Relaxed structures: Fm-3m NaCl(100) on R-3m RbErS2(10-11)

8 cells of NaCl(100) on 4 of RbErS2(10-11), with [01-1] along [01-1-1]; the film is strained by +1.3% and −1.4% in the plane and +0.3% along its normal. The learned potential PET-MAD placed the film on the substrate, for up to three pairs of terminations. DFT then relaxed up to 6 Å on each side of the interface, with the rest of the substrate held and the rest of the film rigid, and the same atoms of each slab alone.

The interface (56 Cl, 24 Er, 56 Na, 24 Rb and 48 S atoms), relaxed in r2SCAN+rVV10:
208
Lattice="-1.9996 7.6954 0 -13.9975 -7.6954 0 0 0 53.76" pbc="T T F"
Rb -12.023 -2.886 6.882
Rb -6.024 4.809 6.882
S -13.968 -0.581 7.871
S -10.027 -0.642 7.913
S -5.969 -0.581 7.871
S -2.029 -0.642 7.913
Er -14.01 -6.993 8.987
Er -8.011 0.702 8.987
Er -11.987 0.76 9.028
Er -3.989 0.76 9.028
S -12.015 -5.141 9.7
S -6.016 2.554 9.7
S -9.982 2.494 9.763
S -1.983 2.494 9.763
Rb -14.045 -2.698 10.43
Rb -6.046 -2.698 10.43
Rb -9.95 -2.716 10.457
Rb -3.951 4.979 10.457
S -12.008 -0.206 11.484
S -7.987 -0.203 11.474
S -4.01 -0.206 11.484
S -1.988 7.492 11.474
Er -11.999 -6.172 12.321
Er -9.995 1.503 12.331
Er -6 1.523 12.321
Er -1.996 1.503 12.331
S -13.998 -4.569 13.278
S -9.998 -4.569 13.278
S -7.999 3.127 13.278
S -3.999 3.127 13.278
Rb -11.998 -2.078 14.068
Rb -7.999 -2.078 14.068
Rb -3.999 -2.078 14.068
Rb -2 5.617 14.068
S -13.998 0.412 14.858
S -9.998 0.412 14.858
S -5.999 0.412 14.858
S -2 0.412 14.858
Er -13.998 -5.666 15.78
Er -11.998 2.029 15.78
Er -7.999 2.029 15.78
Er -3.999 2.029 15.78
S -11.998 -4.049 16.702
S -7.999 -4.049 16.702
S -5.999 3.646 16.702
S -2 3.646 16.702
Rb -13.998 -1.559 17.492
Rb -9.998 -1.559 17.492
Rb -5.999 -1.559 17.492
Rb -3.999 6.136 17.492
S -13.998 -6.764 18.282
S -11.998 0.931 18.282
S -7.999 0.931 18.282
S -3.999 0.931 18.282
Er -11.998 -5.147 19.204
Er -9.998 2.549 19.204
Er -5.999 2.549 19.204
Er -2 2.549 19.204
S -13.998 -3.529 20.127
S -9.998 -3.529 20.127
S -7.999 4.166 20.127
S -3.999 4.166 20.127
Rb -11.998 -1.039 20.916
Rb -7.999 -1.039 20.916
Rb -3.999 -1.039 20.916
Rb -2 6.656 20.916
S -11.998 -6.245 21.706
S -9.998 1.451 21.706
S -5.999 1.451 21.706
S -2 1.451 21.706
Er -10.023 -4.619 22.615
Er -3.987 3.037 22.609
Er -8.004 3.052 22.601
Er -13.98 -4.634 22.651
S -12.001 -2.982 23.547
S -7.996 -2.947 23.45
S -5.993 4.739 23.481
S -2.005 4.697 23.519
Rb -14.039 -0.459 24.428
Rb -9.966 -0.443 24.391
Rb -6.088 -0.455 24.477
Rb -1.893 -0.498 24.496
S -4.003 1.962 25.131
S -11.97 2.074 25.142
S -8.045 2.051 25.144
S -13.981 -5.669 25.19
Er -8.002 -3.857 25.879
Er -6.027 3.704 25.855
Er -1.973 3.706 25.956
Er -11.994 -3.97 26.071
S -14.023 -2.49 26.941
S -9.978 -2.453 26.925
S -5.981 -2.598 27.021
S -4.037 4.948 27.032
Rb -11.924 0.014 27.505
Rb -3.846 -0.175 27.611
Cl -11.751 -5 28.824
Cl -1.791 2.257 29.32
Na -14.501 -2.905 29.606
Na -6.921 -1.257 29.564
Na -10.463 -2.222 29.729
Na -4.125 3.951 29.686
Na -13.365 -6.9 29.869
Cl -9.264 0.378 29.893
Cl -5.46 1.399 29.929
Na -7.788 2.921 30
Cl -8.222 -3.607 30.198
Cl -2.738 6.266 30.232
Cl -4.412 -2.296 30.256
Cl -12.916 -0.706 30.288
Na -11.561 1.777 30.326
Na -2.997 0.039 30.503
Cl -13.341 -6.739 32.791
Cl -14.315 -3.027 32.831
Cl -10.588 -2.069 32.841
Na -9.187 0.349 32.772
Na -5.504 1.367 32.825
Cl -4.067 3.743 32.849
Na -8.171 -3.426 32.909
Cl -6.833 -1.031 32.892
Na -12.969 -0.615 32.943
Cl -7.843 2.78 32.876
Na -6.469 5.206 32.923
Na -2.682 6.145 32.908
Na -11.962 -4.396 33.011
Cl -11.622 1.828 32.968
Na -1.717 2.376 32.963
Cl -3.059 -0.012 33.056
Na -13.332 -6.819 35.699
Cl -11.957 -4.414 35.699
Cl -8.208 -3.452 35.699
Na -14.332 -2.971 35.699
Na -10.582 -2.009 35.699
Na -6.833 -1.047 35.699
Cl -12.957 -0.566 35.699
Na -3.084 -0.085 35.699
Cl -9.208 0.396 35.699
Cl -5.458 1.358 35.699
Na -11.582 1.838 35.699
Cl -1.709 2.319 35.699
Na -7.833 2.8 35.699
Na -4.084 3.762 35.699
Cl -6.458 5.205 35.699
Cl -2.709 6.167 35.699
Cl -13.332 -6.819 38.482
Na -11.957 -4.414 38.482
Na -8.208 -3.452 38.482
Cl -14.332 -2.971 38.482
Cl -10.582 -2.009 38.482
Cl -6.833 -1.047 38.482
Na -12.957 -0.566 38.482
Cl -3.084 -0.085 38.482
Na -9.208 0.396 38.482
Na -5.458 1.358 38.482
Cl -11.582 1.838 38.482
Na -1.709 2.319 38.482
Cl -7.833 2.8 38.482
Cl -4.084 3.762 38.482
Na -6.458 5.205 38.482
Na -2.709 6.167 38.482
Na -13.332 -6.819 41.265
Cl -11.957 -4.414 41.265
Cl -8.208 -3.452 41.265
Na -14.332 -2.971 41.265
Na -10.582 -2.009 41.265
Na -6.833 -1.047 41.265
Cl -12.957 -0.566 41.265
Na -3.084 -0.085 41.265
Cl -9.208 0.396 41.265
Cl -5.458 1.358 41.265
Na -11.582 1.838 41.265
Cl -1.709 2.319 41.265
Na -7.833 2.8 41.265
Na -4.084 3.762 41.265
Cl -6.458 5.205 41.265
Cl -2.709 6.167 41.265
Cl -13.329 -6.82 44.036
Cl -14.329 -2.972 44.036
Cl -10.579 -2.01 44.036
Cl -6.83 -1.048 44.036
Cl -3.081 -0.086 44.036
Cl -11.579 1.838 44.036
Cl -7.83 2.799 44.036
Cl -4.08 3.761 44.036
Na -11.945 -4.41 44.065
Na -8.196 -3.448 44.065
Na -12.945 -0.562 44.065
Na -9.195 0.399 44.065
Na -5.446 1.361 44.065
Na -1.697 2.323 44.065
Na -6.446 5.209 44.065
Na -2.697 6.171 44.065
Na -13.327 -6.821 46.775
Na -14.327 -2.973 46.775
Na -10.577 -2.011 46.775
Na -6.828 -1.049 46.775
Na -3.079 -0.088 46.775
Na -11.577 1.836 46.775
Na -7.828 2.798 46.775
Na -4.078 3.76 46.775
Cl -11.953 -4.417 46.883
Cl -8.204 -3.456 46.883
Cl -12.953 -0.57 46.883
Cl -9.204 0.392 46.883
Cl -5.454 1.354 46.883
Cl -1.705 2.316 46.883
Cl -6.454 5.202 46.883
Cl -2.705 6.164 46.883

The strained slab of Fm-3m NaCl(100) alone (56 Cl and 56 Na atoms), relaxed in r2SCAN+rVV10:
112
Lattice="-1.9996 7.6954 0 -13.9975 -7.6954 0 0 0 30.24" pbc="T T F"
Cl -11.963 -4.414 6.721
Cl -8.214 -3.449 6.724
Cl -12.96 -0.566 6.726
Cl -9.214 0.4 6.723
Cl -5.464 1.36 6.721
Cl -1.714 2.318 6.725
Cl -6.464 5.207 6.725
Cl -2.714 6.165 6.724
Na -13.334 -6.818 6.832
Na -14.339 -2.972 6.833
Na -10.587 -2.008 6.829
Na -6.838 -1.046 6.834
Na -3.084 -0.085 6.834
Na -11.588 1.841 6.832
Na -7.84 2.805 6.828
Na -4.089 3.762 6.831
Na -11.964 -4.409 9.524
Na -8.212 -3.449 9.528
Na -12.961 -0.561 9.534
Na -9.212 0.399 9.527
Na -5.468 1.362 9.526
Na -1.716 2.32 9.53
Na -6.465 5.207 9.53
Na -2.716 6.168 9.527
Cl -13.338 -6.817 9.562
Cl -14.338 -2.969 9.564
Cl -10.588 -2.006 9.564
Cl -6.841 -1.042 9.563
Cl -3.093 -0.083 9.564
Cl -11.588 1.844 9.566
Cl -7.838 2.804 9.564
Cl -4.091 3.765 9.565
Na -13.338 -6.811 12.335
Cl -11.963 -4.407 12.335
Cl -8.214 -3.445 12.335
Na -14.338 -2.964 12.335
Na -10.588 -2.002 12.335
Na -6.839 -1.04 12.335
Cl -12.963 -0.559 12.335
Na -3.09 -0.078 12.335
Cl -9.214 0.403 12.335
Cl -5.464 1.365 12.335
Na -11.588 1.846 12.335
Cl -1.715 2.327 12.335
Na -7.839 2.808 12.335
Na -4.09 3.77 12.335
Cl -6.464 5.212 12.335
Cl -2.715 6.174 12.335
Cl -13.338 -6.811 15.118
Na -11.963 -4.407 15.118
Na -8.214 -3.445 15.118
Cl -14.338 -2.964 15.118
Cl -10.588 -2.002 15.118
Cl -6.839 -1.04 15.118
Na -12.963 -0.559 15.118
Cl -3.09 -0.078 15.118
Na -9.214 0.403 15.118
Na -5.464 1.365 15.118
Cl -11.588 1.846 15.118
Na -1.715 2.327 15.118
Cl -7.839 2.808 15.118
Cl -4.09 3.77 15.118
Na -6.464 5.212 15.118
Na -2.715 6.174 15.118
Na -13.338 -6.811 17.902
Cl -11.963 -4.407 17.902
Cl -8.214 -3.445 17.902
Na -14.338 -2.964 17.902
Na -10.588 -2.002 17.902
Na -6.839 -1.04 17.902
Cl -12.963 -0.559 17.902
Na -3.09 -0.078 17.902
Cl -9.214 0.403 17.902
Cl -5.464 1.365 17.902
Na -11.588 1.846 17.902
Cl -1.715 2.327 17.902
Na -7.839 2.808 17.902
Na -4.09 3.77 17.902
Cl -6.464 5.212 17.902
Cl -2.715 6.174 17.902
Cl -13.335 -6.812 20.672
Na -11.951 -4.403 20.701
Na -8.202 -3.441 20.701
Cl -14.335 -2.965 20.672
Cl -10.585 -2.003 20.672
Cl -6.836 -1.041 20.672
Na -12.951 -0.555 20.701
Cl -3.087 -0.079 20.672
Na -9.201 0.407 20.701
Na -5.452 1.369 20.701
Cl -11.585 1.845 20.672
Na -1.703 2.331 20.701
Cl -7.836 2.807 20.672
Cl -4.087 3.769 20.672
Na -6.452 5.216 20.701
Na -2.703 6.178 20.701
Na -13.333 -6.814 23.412
Na -14.333 -2.966 23.412
Na -10.583 -2.004 23.412
Na -6.834 -1.042 23.412
Na -3.085 -0.08 23.412
Na -11.583 1.844 23.412
Na -7.834 2.806 23.412
Na -4.085 3.767 23.412
Cl -11.959 -4.41 23.519
Cl -8.21 -3.448 23.519
Cl -12.959 -0.562 23.519
Cl -9.21 0.399 23.519
Cl -5.46 1.361 23.519
Cl -1.711 2.323 23.519
Cl -6.46 5.209 23.519
Cl -2.711 6.171 23.519
